Relaxed structures from a DFT study of these cases:
- Ta (Im-3m)
- pseudomorphic Ta on Au(100)

They can include metastable forms and reference structures, such as a clean host or a free molecule. Learned potentials proposed many of the starting structures, and made any amorphous part.

Whole layers (Au9Ta), relaxed in r2SCAN+rVV10 with the first 2 atoms held:
10
Lattice="2.8996 0 0 0 2.8996 0 0 0 38.4" pbc="T T F"
Au 0 0 2
Au 1.45 1.45 4.05
Au 0 0 6.1
Au 1.45 1.45 8.155
Au 0 0 10.208
Au 1.45 1.45 12.264
Au 0 0 14.314
Au 1.45 1.45 16.373
Au 0 0 18.48
Ta 1.45 1.45 20.443

Whole layers (Au9Ta), relaxed in PBEsol with the first 2 atoms held:
10
Lattice="2.8872 0 0 0 2.8872 0 0 0 38.236" pbc="T T F"
Au 0 0 1.991
Au 1.444 1.444 4.033
Au 0 0 6.071
Au 1.444 1.444 8.114
Au 0 0 10.157
Au 1.444 1.444 12.203
Au 0 0 14.243
Au 1.444 1.444 16.29
Au 0 0 18.383
Ta 1.444 1.444 20.334

Whole layers (Au9Ta), relaxed in rev-vdW-DF2 with the first 2 atoms held:
10
Lattice="2.9225 0 0 0 2.9225 0 0 0 38.7026" pbc="T T F"
Au 0 0 2.016
Au 1.461 1.461 4.082
Au 0 0 6.147
Au 1.461 1.461 8.218
Au 0 0 10.288
Au 1.461 1.461 12.36
Au 0 0 14.427
Au 1.461 1.461 16.502
Au 0 0 18.624
Ta 1.461 1.461 20.584

Whole layers (Au9Ta), relaxed in RPBE with the first 2 atoms held:
10
Lattice="2.9686 0 0 0 2.9686 0 0 0 39.3132" pbc="T T F"
Au 0 0 2.048
Au 1.484 1.484 4.147
Au 0 0 6.244
Au 1.484 1.484 8.35
Au 0 0 10.453
Au 1.484 1.484 12.56
Au 0 0 14.659
Au 1.484 1.484 16.769
Au 0 0 18.931
Ta 1.484 1.484 20.889

Whole layers (Au9Ta2), relaxed in r2SCAN+rVV10 with the first 2 atoms held:
11
Lattice="2.8996 0 0 0 2.8996 0 0 0 38.4" pbc="T T F"
Au 0 0 2
Au 1.45 1.45 4.05
Au 0 0 6.1
Au 1.45 1.45 8.152
Au 0 0 10.205
Au 1.45 1.45 12.261
Au 0 0 14.308
Au 1.45 1.45 16.375
Au 0 0 18.479
Ta 1.45 1.45 20.499
Ta 0 0 22.637

Whole layers (Au9Ta2), relaxed in PBEsol with the first 2 atoms held:
11
Lattice="2.8872 0 0 0 2.8872 0 0 0 38.236" pbc="T T F"
Au 0 0 1.991
Au 1.444 1.444 4.033
Au 0 0 6.074
Au 1.444 1.444 8.117
Au 0 0 10.161
Au 1.444 1.444 12.208
Au 0 0 14.248
Au 1.444 1.444 16.304
Au 0 0 18.397
Ta 1.444 1.444 20.408
Ta 0 0 22.53

Whole layers (Au9Ta2), relaxed in rev-vdW-DF2 with the first 2 atoms held:
11
Lattice="2.9225 0 0 0 2.9225 0 0 0 38.7026" pbc="T T F"
Au 0 0 2.016
Au 1.461 1.461 4.082
Au 0 0 6.146
Au 1.461 1.461 8.214
Au 0 0 10.283
Au 1.461 1.461 12.354
Au 0 0 14.417
Au 1.461 1.461 16.501
Au 0 0 18.622
Ta 1.461 1.461 20.638
Ta 0 0 22.757

Whole layers (Au9Ta2), relaxed in rev-vdW-DF2 with the first 2 atoms held:
11
Lattice="2.9225 0 0 0 2.9225 0 0 0 38.7026" pbc="T T F"
Au 0 0 2.016
Au 1.461 1.461 4.082
Au 2.921 2.922 6.147
Au 1.459 1.46 8.216
Au 2.919 2.921 10.285
Au 1.457 1.46 12.357
Au 2.918 2.921 14.421
Au 1.453 1.459 16.505
Au 2.911 2.92 18.626
Ta 1.431 1.459 20.652
Ta 0.339 2.92 22.727

Whole layers (Au9Ta2), relaxed in RPBE with the first 2 atoms held:
11
Lattice="2.9686 0 0 0 2.9686 0 0 0 39.3132" pbc="T T F"
Au 0 0 2.048
Au 1.484 1.484 4.147
Au 0 0 6.244
Au 1.484 1.484 8.346
Au 0 0 10.448
Au 1.484 1.484 12.553
Au 0 0 14.649
Au 1.484 1.484 16.77
Au 0 0 18.929
Ta 1.484 1.484 20.96
Ta 0 0 23.078

Whole layers (Au9Ta2), relaxed in RPBE with the first 2 atoms held:
11
Lattice="2.9686 0 0 0 2.9686 0 0 0 39.3132" pbc="T T F"
Au 0 0 2.048
Au 1.484 1.484 4.147
Au 2.968 2.968 6.245
Au 1.483 1.484 8.347
Au 2.967 2.968 10.45
Au 1.482 1.483 12.556
Au 2.967 2.967 14.652
Au 1.479 1.483 16.772
Au 2.964 2.968 18.931
Ta 1.461 1.484 20.971
Ta 0.359 0 23.047

Whole layers (Au9Ta2), relaxed in r2SCAN+rVV10 with the first 2 atoms held:
11
Lattice="2.8996 0 0 0 2.8996 0 0 0 38.4" pbc="T T F"
Au 0 0 2
Au 1.45 1.45 4.05
Au 2.899 0 6.101
Au 1.449 1.45 8.154
Au 2.898 0 10.208
Au 1.448 1.45 12.264
Au 2.898 0 14.313
Au 1.446 1.45 16.38
Au 2.896 0 18.484
Ta 1.438 1.45 20.511
Ta 0.33 0 22.603

Whole layers (Au9Ta3), relaxed in r2SCAN+rVV10 with the first 2 atoms held:
12
Lattice="2.8996 0 0 0 2.8996 0 0 0 38.4" pbc="T T F"
Au 0 0 2
Au 1.45 1.45 4.05
Au 0 0 6.101
Au 1.45 1.45 8.157
Au 0 0 10.211
Au 1.45 1.45 12.268
Au 0 0 14.315
Au 1.45 1.45 16.383
Au 0 0 18.485
Ta 1.45 1.45 20.49
Ta 0 0 22.729
Ta 1.45 1.45 24.854

Whole layers (Au9Ta3), relaxed in PBEsol with the first 2 atoms held:
12
Lattice="2.8872 0 0 0 2.8872 0 0 0 38.236" pbc="T T F"
Au 0 0 1.991
Au 1.444 1.444 4.033
Au 0 0 6.072
Au 1.444 1.444 8.117
Au 0 0 10.161
Au 1.444 1.444 12.208
Au 0 0 14.247
Au 1.444 1.444 16.302
Au 0 0 18.395
Ta 1.444 1.444 20.396
Ta 0 0 22.631
Ta 1.444 1.444 24.744

Whole layers (Au9Ta3), relaxed in rev-vdW-DF2 with the first 2 atoms held:
12
Lattice="2.9225 0 0 0 2.9225 0 0 0 38.7026" pbc="T T F"
Au 0 0 2.016
Au 1.461 1.461 4.082
Au 0 0 6.148
Au 1.461 1.461 8.218
Au 0 0 10.288
Au 1.461 1.461 12.361
Au 0 0 14.425
Au 1.461 1.461 16.509
Au 0 0 18.629
Ta 1.461 1.461 20.632
Ta 0 0 22.866
Ta 1.461 1.461 24.973

Whole layers (Au9Ta3), relaxed in rev-vdW-DF2 with the first 2 atoms held:
12
Lattice="2.9225 0 0 0 2.9225 0 0 0 38.7026" pbc="T T F"
Au 0 0 2.016
Au 1.461 1.461 4.082
Au 2.921 2.922 6.148
Au 1.458 1.461 8.218
Au 2.918 2.921 10.289
Au 1.455 1.46 12.361
Au 2.915 2.921 14.426
Au 1.453 1.459 16.51
Au 2.92 2.92 18.631
Ta 1.467 1.459 20.633
Ta 0.195 2.921 22.848
Ta 1.957 1.46 24.935

Whole layers (Au9Ta3), relaxed in RPBE with the first 2 atoms held:
12
Lattice="2.9686 0 0 0 2.9686 0 0 0 39.3132" pbc="T T F"
Au 0 0 2.048
Au 1.484 1.484 4.147
Au 0 0 6.244
Au 1.484 1.484 8.348
Au 0 0 10.451
Au 1.484 1.484 12.558
Au 0 0 14.654
Au 1.484 1.484 16.774
Au 0 0 18.93
Ta 1.484 1.484 20.941
Ta 0 0 23.184
Ta 1.484 1.484 25.288

Whole layers (Au9Ta3), relaxed in RPBE with the first 2 atoms held:
12
Lattice="2.9686 0 0 0 2.9686 0 0 0 39.3132" pbc="T T F"
Au 0 0 2.048
Au 1.484 1.484 4.147
Au 2.961 0.001 6.245
Au 1.468 1.487 8.349
Au 2.943 0.004 10.453
Au 1.451 1.49 12.559
Au 2.93 0.006 14.656
Au 1.442 1.491 16.776
Au 2.933 0.007 18.934
Ta 1.459 1.491 20.945
Ta 0.168 0.008 23.163
Ta 1.938 1.492 25.247

Whole layers (Au9Ta3), relaxed in r2SCAN+rVV10 with the first 2 atoms held:
12
Lattice="2.8996 0 0 0 2.8996 0 0 0 38.4" pbc="T T F"
Au 0 0 2
Au 1.45 1.45 4.05
Au 0.002 0 6.1
Au 1.453 1.45 8.155
Au 0.005 0.001 10.208
Au 1.456 1.451 12.264
Au 0.008 0.001 14.312
Au 1.459 1.451 16.379
Au 0.015 0.002 18.482
Ta 1.474 1.452 20.486
Ta 0.174 0.002 22.711
Ta 1.897 1.452 24.82

Whole layers (Au9Ta), relaxed in r2SCAN+rVV10 with the first 2 atoms held:
10
Lattice="2.8996 0 0 0 2.8996 0 0 0 38.4" pbc="T T F"
Au 0 0 2
Au 1.45 1.45 4.05
Au 0 0 6.099
Au 1.45 1.45 8.154
Au 0 0 10.209
Au 1.45 1.45 12.259
Au 0 0 14.32
Au 1.45 1.45 16.415
Ta 0 0 18.399
Au 1.45 1.45 20.34

Whole layers (Au9Ta), relaxed in PBEsol with the first 2 atoms held:
10
Lattice="2.8872 0 0 0 2.8872 0 0 0 38.236" pbc="T T F"
Au 0 0 1.991
Au 1.444 1.444 4.033
Au 0 0 6.071
Au 1.444 1.444 8.114
Au 0 0 10.159
Au 1.444 1.444 12.201
Au 0 0 14.251
Au 1.444 1.444 16.337
Ta 0 0 18.316
Au 1.444 1.444 20.25

Whole layers (Au9Ta), relaxed in rev-vdW-DF2 with the first 2 atoms held:
10
Lattice="2.9225 0 0 0 2.9225 0 0 0 38.7026" pbc="T T F"
Au 0 0 2.016
Au 1.461 1.461 4.082
Au 0 0 6.147
Au 1.461 1.461 8.219
Au 0 0 10.291
Au 1.461 1.461 12.358
Au 0 0 14.438
Au 1.461 1.461 16.552
Ta 0 0 18.533
Au 1.461 1.461 20.477

Whole layers (Au9Ta), relaxed in RPBE with the first 2 atoms held:
10
Lattice="2.9686 0 0 0 2.9686 0 0 0 39.3132" pbc="T T F"
Au 0 0 2.048
Au 1.484 1.484 4.147
Au 0 0 6.243
Au 1.484 1.484 8.348
Au 0 0 10.453
Au 1.484 1.484 12.552
Au 0 0 14.668
Au 1.484 1.484 16.817
Ta 0 0 18.808
Au 1.484 1.484 20.76
